Relaxed structures: amorphous Si79Al21 oxynitride with 27% N

A learned potential made each cell by melting and quenching, and DFT then relaxed it at 0 K.

A cell of the glass, with its volume free (Al8N16O44Si28), relaxed in r2SCAN+rVV10:
96
Lattice="10.7112 0 0 0 10.7112 0 0 0 10.7112" pbc="T T T"
Si 3.579 2.01 0.02
O 9.291 8.139 0.087
Si 4.698 7.398 0.242
Al 7.431 8.857 0.214
Si 7.152 3.712 0.32
O 0.593 4.195 0.428
O 7.226 2.019 0.541
Si 9.917 5.039 0.533
O 2.811 9.586 0.577
O 8.61 4.12 0.837
O 9.714 1.081 0.918
N 4.35 0.857 0.959
N 3.219 3.347 1.115
Si 0.241 0.026 1.183
O 5.928 4.165 1.222
Si 1.682 3.94 1.639
Al 5.936 1.285 1.711
Si 3.183 10.64 1.777
O 9.919 6.043 1.904
N 4.24 7.271 1.876
O 7.702 8.412 1.874
N 1.635 0.744 1.984
Al 9.421 7.843 1.973
Si 4.65 3.703 2.139
O 10.438 9.494 2.165
N 1.784 5.46 2.478
O 6.5 0.082 2.82
N 0.658 3.155 2.816
O 5.316 2.437 2.865
Si 3.254 6.161 2.851
O 4.253 4.872 3.152
N 3.832 9.927 3.153
Al 0.215 4.922 3.341
Si 4.377 8.254 3.307
Si 1.26 1.717 3.48
Al 7.532 9.054 3.519
O 9.201 8.181 3.767
Si 5.307 10.355 3.915
Al 10.142 9.703 3.996
N 5.831 8.741 4.128
N 3.282 7.253 4.168
O 8.529 10.55 4.308
N 0.578 0.426 4.404
O 2.4 2.357 4.599
O 10.21 4.826 4.867
O 5.191 0.587 5.224
O 7.336 2.028 5.294
O 4.814 3.209 5.321
Si 8.316 0.801 5.651
Si 3.234 3.205 5.68
Si 5.789 2.001 5.755
O 7.877 5.461 5.846
Al 3.829 6.684 5.75
O 5.526 6.585 5.892
O 2.958 4.844 6.015
O 10.227 9.504 6.02
Si 0.294 0.348 6.057
Si 9.41 5.097 6.226
O 7.906 7.947 6.386
N 9.716 1.392 6.452
Si 6.97 6.609 6.524
O 7.812 10.424 6.773
Si 8.814 9.135 6.923
O 10.206 6.213 7.072
O 1.463 0.475 7.152
N 3.143 2.583 7.317
O 9.218 3.853 7.295
O 5.822 2.141 7.383
N 3.063 6.96 7.396
Si 3.047 5.274 7.707
Si 9.705 2.426 7.823
Si 1.9 1.737 8.121
O 6.818 6.391 8.139
Si 4.638 2.948 8.15
N 4.602 4.667 8.182
O 0.529 2.568 8.303
O 9.407 8.966 8.404
O 1.734 4.976 8.564
Al 0.242 5.889 8.581
Si 2.57 7.8 8.74
O 2.653 9.406 8.658
Si 5.928 5.379 9.026
O 8.875 1.896 9.148
O 0.851 7.592 9.11
O 6.91 4.144 9.501
N 2.433 1.214 9.675
O 4.71 2.515 9.688
Si 10.357 8.682 9.676
O 9.768 5.712 9.817
Si 2.166 10.253 9.947
O 3.317 7.3 10.065
N 0.491 10.016 10.306
O 5.492 6.095 10.384
O 7.827 10.425 10.355
Si 8.508 1.128 10.525
O 5.751 8.584 10.627

A cell of the glass, with its volume free (Al8N16O44Si28), relaxed in r2SCAN+rVV10:
96
Lattice="10.6609 0 0 0 10.6609 0 0 0 10.6609" pbc="T T T"
Si 7.957 6.891 0.024
O 3.537 0.475 0.171
O 2.517 4.918 0.365
O 0.707 9.865 0.81
Si 1.151 8.323 0.937
O 9.251 1.808 1.244
N 0.01 7.183 1.324
N 5.124 7.688 1.417
N 5.327 1.17 1.615
Si 3.582 1.224 1.663
N 7.893 7.288 1.669
O 2.58 8.209 1.74
O 3.07 2.775 1.764
Si 2.407 4.264 1.881
Al 0.847 0.035 2.332
O 0.874 4.033 2.353
Al 3.816 6.964 2.52
Si 9.431 7.039 2.474
Si 6.405 7.429 2.493
N 2.652 0.27 2.71
O 3.144 5.392 2.743
Si 9.011 1.634 2.823
O 6.475 3.526 2.826
Si 6.082 1.931 2.92
O 9.365 5.473 2.889
O 5.806 6.009 3.141
Si 2.694 9.272 3.131
O 7.51 1.197 3.249
O 10.037 0.382 3.271
O 1.065 9.198 3.4
Si 10.346 4.345 3.46
O 9.465 2.973 3.557
N 9.347 8.037 3.822
N 3.741 8.256 3.925
Si 6.226 4.671 3.953
N 6.494 8.328 4.007
O 4.937 1.948 4.092
Al 10.269 9.497 4.411
Si 7.998 8.193 4.808
O 7.513 4.894 4.915
Si 5.038 8.733 4.888
O 2.726 3.253 5.015
O 5.022 4.336 4.974
N 0.321 4.669 4.984
Si 4.29 2.922 5.248
O 4.904 10.337 5.187
O 0.622 1.865 5.409
O 8.434 9.711 5.372
Si 1.215 3.369 5.537
N 0.544 9.882 5.955
O 7.949 7.17 6.063
Si 7.615 5.605 6.377
O 4.988 8.118 6.426
Si 5.14 0.564 6.543
Si 0.253 0.766 6.546
O 0.293 7.168 6.49
O 6.746 0.678 6.691
N 4.512 2.13 6.736
Al 0.027 5.472 6.732
Si 8.112 10.549 6.752
O 9.314 0.947 6.884
Si 0.829 8.588 7.015
O 1.015 3.818 7.152
O 8.955 4.972 7.175
O 6.326 5.447 7.275
N 2.431 8.336 7.555
Si 4.099 8.753 7.655
O 4.461 10.324 7.733
O 1.02 1.24 7.901
O 8.07 9.429 7.922
O 0.011 9.045 8.383
Si 1.038 2.768 8.485
Al 4.347 2.494 8.566
O 2.675 5.781 8.64
O 10.579 5.608 8.73
Si 2.649 7.368 8.939
Si 9.203 4.521 8.996
Al 6.264 5.166 8.977
Si 9.242 9.36 9.039
N 2.595 2.988 9.099
O 7.638 4.066 9.198
N 4.179 8.011 9.246
N 10.176 3.069 9.278
O 4.73 4.259 9.302
O 5.499 1.535 9.467
Si 3.093 4.515 9.571
O 9.18 0.089 9.81
N 6.515 6.811 9.883
O 9.057 7.964 9.924
O 1.465 7.593 10.082
Al 9.41 1.713 10.22
Al 10.504 6.63 10.187
Si 5.407 8.059 10.438
O 5.893 9.669 10.412
O 9.001 5.601 10.469
Si 5.2 0.482 10.646

A cell of the glass, with its volume free (Al8N18O47Si31), relaxed in r2SCAN+rVV10:
104
Lattice="10.968 0 0 0 10.968 0 0 0 10.968" pbc="T T T"
O 1.985 8.654 0.208
O 2.379 0.415 0.374
N 0.902 6.142 0.485
Si 9.275 9.431 0.59
O 5.506 2.458 0.7
Al 2.961 9.862 0.819
O 0.199 1.622 1.005
Al 3.97 3.066 1.021
O 6.437 10.819 1.046
Si 9.557 1.288 1.187
O 10.241 4.302 1.234
Si 4.154 6.355 1.177
N 5.84 6.892 1.16
O 9.837 8.157 1.375
O 7.431 4.572 1.518
O 9.38 10.673 1.626
O 4.429 4.744 1.722
O 4.303 9.57 1.852
Si 6.985 5.982 2.122
Si 1.334 6.088 2.117
Al 8.932 4.045 2.236
O 2.904 6.714 2.177
Si 5.625 10.328 2.398
O 8.927 2.111 2.476
O 1.491 4.516 2.598
O 3.164 2.531 2.887
Si 9.777 7.59 2.906
N 8.353 6.607 3.005
O 5.112 0.688 3.095
N 0.338 6.888 3.308
O 6.75 9.562 3.257
Si 4.946 4.685 3.409
O 5.533 3.195 3.571
N 6.091 5.828 3.617
Si 2.307 3.781 3.748
Si 4.502 1.947 3.82
O 9.288 3.984 3.934
O 9.338 8.833 3.891
O 3.517 4.811 4.125
Si 9.046 2.421 4.199
Si 7.84 9.211 4.449
Si 7.465 6.384 4.503
O 2.779 7.818 4.568
O 10.421 1.707 4.746
O 7.678 2.036 4.889
Al 1.348 6.919 4.855
O 3.272 10.335 5.131
N 1.568 3.504 5.236
N 7.206 7.866 5.265
N 4.339 1.836 5.452
O 7.99 10.396 5.503
O 8.053 5.416 5.635
Si 3.282 8.829 5.7
Si 0.589 2.174 5.817
Al 6.268 2.208 5.936
Si 3.29 0.659 6.132
O 1.694 1.043 6.169
O 4.776 8.552 6.239
N 1.451 6.045 6.474
Si 2.216 4.478 6.574
O 3.825 4.766 6.588
Si 6.211 7.942 6.656
O 6.389 3.706 6.776
O 2.106 8.655 6.872
Si 7.218 5.037 6.971
N 6.376 0.844 7.102
Si 7.574 10.656 7.066
O 10.745 2.622 7.163
N 6.03 6.305 7.214
O 3.82 0.143 7.598
Si 2.048 7.199 7.622
O 6.952 9.111 7.615
Si 4.539 5.637 7.769
N 2.079 3.531 8.022
O 3.593 6.92 8.018
N 8.9 10.762 8.084
O 8.266 4.978 8.204
Si 5.16 0.869 8.262
O 9.113 7.518 8.405
Si 0.489 3.125 8.565
O 4.506 2.293 8.657
Al 8.846 9.134 8.892
Si 3.395 3.363 9.127
O 4.375 4.701 9.115
O 1.309 7.239 9.054
Si 8.512 6.239 9.18
Al 9.695 0.682 9.438
O 0.515 1.543 9.442
N 10.793 4.206 9.515
N 5.951 0.401 9.678
O 6.964 6.574 9.693
O 10.049 9.894 10.182
O 5.317 8.769 10.305
Si 6.325 10.043 10.528
O 9.278 6.064 10.574
Si 1.908 7.172 10.559
N 2.668 2.933 10.687
O 3.481 6.588 10.703
Si 6.457 7.646 10.728
N 7.742 8.973 10.701
N 8.622 1.498 10.755
Al 6.751 1.559 10.936
Si 1.456 1.673 10.898
Si 10.588 5.095 10.851

A cell of the glass, with its volume free (Al8N16O46Si29), relaxed in r2SCAN+rVV10:
99
Lattice="10.9728 0 0 0 10.9728 0 0 0 10.9728" pbc="T T T"
O 4.86 4.949 0.129
O 7.053 8.965 0.116
O 2.735 6.56 0.221
Si 0.615 10.487 0.207
Si 6.717 7.405 0.332
O 3.949 2.61 0.756
Si 4.083 6.121 0.993
O 1.604 9.482 1.033
N 10.805 0.62 1.097
Si 9.211 0.735 1.122
Si 2.418 2.334 1.205
O 7.761 6.535 1.218
N 5.236 7.422 1.302
O 8.636 2.213 1.513
Si 7.044 2.521 1.578
O 4.09 9.862 1.905
O 8.341 10.606 1.968
N 2.39 0.936 2.236
Si 2.51 10.227 2.153
O 6.308 1.249 2.342
O 6.8 3.927 2.289
O 0.572 5.833 2.294
N 1.87 3.308 2.497
N 3.449 5.587 2.509
Al 7.365 5.52 2.552
Si 5.047 8.736 2.552
Si 1.827 4.953 2.881
Si 7.198 0.048 3.012
Al 10.308 6.869 2.98
O 9.501 8.383 3.141
Si 1.807 1.936 3.522
O 8.79 5.794 3.609
O 1.982 9.556 3.569
N 6.295 9.595 3.588
O 6.024 6.11 3.657
Si 4.275 6.281 3.792
N 4.127 7.982 3.821
O 8.039 0.848 4.196
O 0.371 1.62 4.165
N 1.775 4.972 4.581
O 0.122 7.154 4.617
Si 3.059 8.993 4.652
O 2.83 1.868 4.848
Al 9.591 8.607 4.847
O 3.779 10.399 5.092
Si 8.778 5.833 5.287
Si 6.512 9.214 5.324
Si 0.531 5.765 5.361
N 4.397 5.763 5.425
Si 6.038 6.118 5.374
O 10.738 9.888 5.432
Al 10.932 0.758 5.535
O 10.091 4.96 5.612
O 8.076 9.815 5.632
O 6.345 7.661 5.716
Si 8.132 0.596 5.781
O 7.33 5.232 5.808
Si 3.194 0.692 5.889
O 8.886 7.334 5.852
Al 2.889 4.941 6.033
N 2.264 8.481 6.08
O 1.568 0.179 6.408
O 6.785 1.178 6.434
Si 0.992 9.559 6.48
N 9.509 1.15 6.578
O 5.727 9.854 6.614
N 1.272 5.906 6.911
O 3.497 3.704 6.973
N 4.204 1.074 7.215
Si 5.77 0.32 7.399
Si 1.763 7.469 7.395
O 10.523 3.466 7.652
N 0.47 8.64 7.784
Si 9.7 2.154 7.987
Si 3.617 2.524 8.001
Al 0.043 5.004 8.208
O 2.111 2.139 8.407
O 9.564 5.946 8.441
O 8.252 2.412 8.719
O 2.609 7.248 8.746
N 6.552 0.204 8.922
Al 8.249 6.846 8.899
O 8.831 8.538 8.984
O 10.663 1.399 9.069
O 4.589 3.002 9.189
Si 10.542 8.53 9.232
O 1.198 5.072 9.522
Si 1.203 1.602 9.616
Si 7.301 1.56 9.733
O 6.796 6.748 9.779
Al 7.695 9.93 9.839
Si 1.726 6.511 9.96
O 1.695 0.127 10.072
O 0.344 7.403 10.111
O 10.475 9.762 10.226
O 8.338 0.504 10.579
Si 4.967 3.343 10.724
O 1.499 2.579 10.87
N 6.503 2.58 10.888

A cell of the glass, with its volume free (Al8N18O47Si31), relaxed in r2SCAN+rVV10:
104
Lattice="11.2377 0 0 0 11.2377 0 0 0 11.2377" pbc="T T T"
O 6.814 2.132 0.211
O 6.558 7.63 0.539
O 1.488 5.493 0.769
Si 2.819 9.113 0.777
Si 10.686 1.767 1.06
O 0.163 3.248 1.195
O 5.425 4.455 1.269
O 1.754 10.102 1.446
Si 7.497 2.044 1.658
O 9.165 1.877 1.846
Si 0.931 4.481 1.908
O 3.731 8.352 1.859
Si 7.275 7.732 2
O 0.208 0.838 2.124
O 8.854 8.187 2.098
O 6.868 0.669 2.353
N 7.538 3.515 2.514
Si 6.349 4.707 2.575
Si 0.948 10.778 2.639
O 6.434 9.147 2.728
O 11.06 5.282 2.826
O 2.183 4.108 2.87
N 6.847 6.358 2.9
Al 4.644 8.935 3.162
Si 9.652 8.997 3.348
Si 7.097 10.655 3.35
O 8.659 10.285 3.445
Al 8.968 2.945 3.55
O 4.322 10.562 3.535
N 11.204 9.702 3.584
O 3.845 1.846 3.712
Al 3.573 3.523 3.657
N 5.196 4.38 3.796
N 1.781 0.033 4.049
N 10.717 2.987 4.193
Si 3.412 0.426 4.289
Si 10.716 4.693 4.307
O 4.704 7.553 4.409
O 8.173 1.894 4.64
Al 6.312 6.765 4.605
O 9.697 7.911 4.564
O 9.093 4.86 4.664
Si 0.56 10.601 5.047
N 6.614 10.964 4.994
Si 5.398 4.027 5.408
O 0.455 5.24 5.428
N 7.152 8.14 5.425
Si 11.181 2.114 5.546
N 10.608 0.49 5.636
Si 7.077 1.283 5.584
N 3.623 3.968 5.709
O 3.532 9.29 5.715
O 6.49 5.303 5.821
O 2.556 6.85 5.776
Si 3.831 7.745 5.804
O 1.572 2.272 5.862
Al 2.083 5.262 5.894
Si 8.812 8.07 5.913
O 3.526 0.471 5.982
O 6.107 2.636 6.011
Si 7.046 9.684 6.141
Al 8.309 5.309 6.171
N 8.799 9.693 6.508
O 1.312 10.161 6.473
Si 2.709 2.958 6.76
O 9.009 6.747 6.805
Si 2.924 10.377 6.757
Si 9.459 11.223 6.856
O 10.69 2.806 6.954
N 7.853 0.936 7.108
O 4.671 7.552 7.173
O 8.521 4.088 7.423
O 1.895 4.365 7.471
N 6.246 9.78 7.624
Al 7.666 2.581 7.942
O 3.363 2.326 8.056
Si 9.947 3.547 8.119
Si 4.958 8.841 8.163
O 10.232 0.173 8.266
N 3.581 9.979 8.31
Al 6.831 11.132 8.693
O 10.847 4.633 8.857
O 9.157 2.449 9.031
O 6.393 2.842 8.963
Si 1.227 4.642 8.975
O 1.754 6.044 9.497
Si 9.609 0.823 9.64
O 5.328 8.153 9.582
N 5.358 0.503 9.663
Si 3.033 2.438 9.677
O 8.149 0.135 9.778
O 1.729 3.381 9.836
Si 3.843 10.961 9.757
O 2.731 0.898 10.043
Si 5.758 2.061 10.216
O 6.145 5.502 10.214
N 4.366 3.11 10.511
Si 5.528 6.981 10.659
N 10.629 1.114 10.828
Si 4.908 4.679 11.012
N 4 6.157 11.032
Si 2.325 6.434 10.999
O 3.762 9.965 11.025
O 1.994 7.995 11.179
